Relaxed crystal structures

Ca2Ga (Fm-3m), no spin, relaxed in r2SCAN:
{"group": "Fm-3m", "cell": {"a": 7.329}, "sites": [["Ga", "4b", 0.5, 0.5, 0.5], ["Ca", "8c", 0.25, 0.25, 0.25]]}

LiSc2Ga (Fm-3m), relaxed in r2SCAN:
{"group": "Fm-3m", "cell": {"a": 6.737}, "sites": [["Li", "4a", 0, 0, 0], ["Ga", "4b", 0.5, 0.5, 0.5], ["Sc", "8c", 0.25, 0.25, 0.25]]}

Na2LiGa (Fm-3m), relaxed in r2SCAN:
{"group": "Fm-3m", "cell": {"a": 7.281}, "sites": [["Li", "4a", 0, 0, 0], ["Ga", "4b", 0.5, 0.5, 0.5], ["Na", "8c", 0.25, 0.25, 0.25]]}

LiCa2Ga (Fm-3m), relaxed in PBE:
{"group": "Fm-3m", "cell": {"a": 7.498}, "sites": [["Li", "4a", 0, 0, 0], ["Ga", "4b", 0.5, 0.5, 0.5], ["Ca", "8c", 0.25, 0.25, 0.25]]}
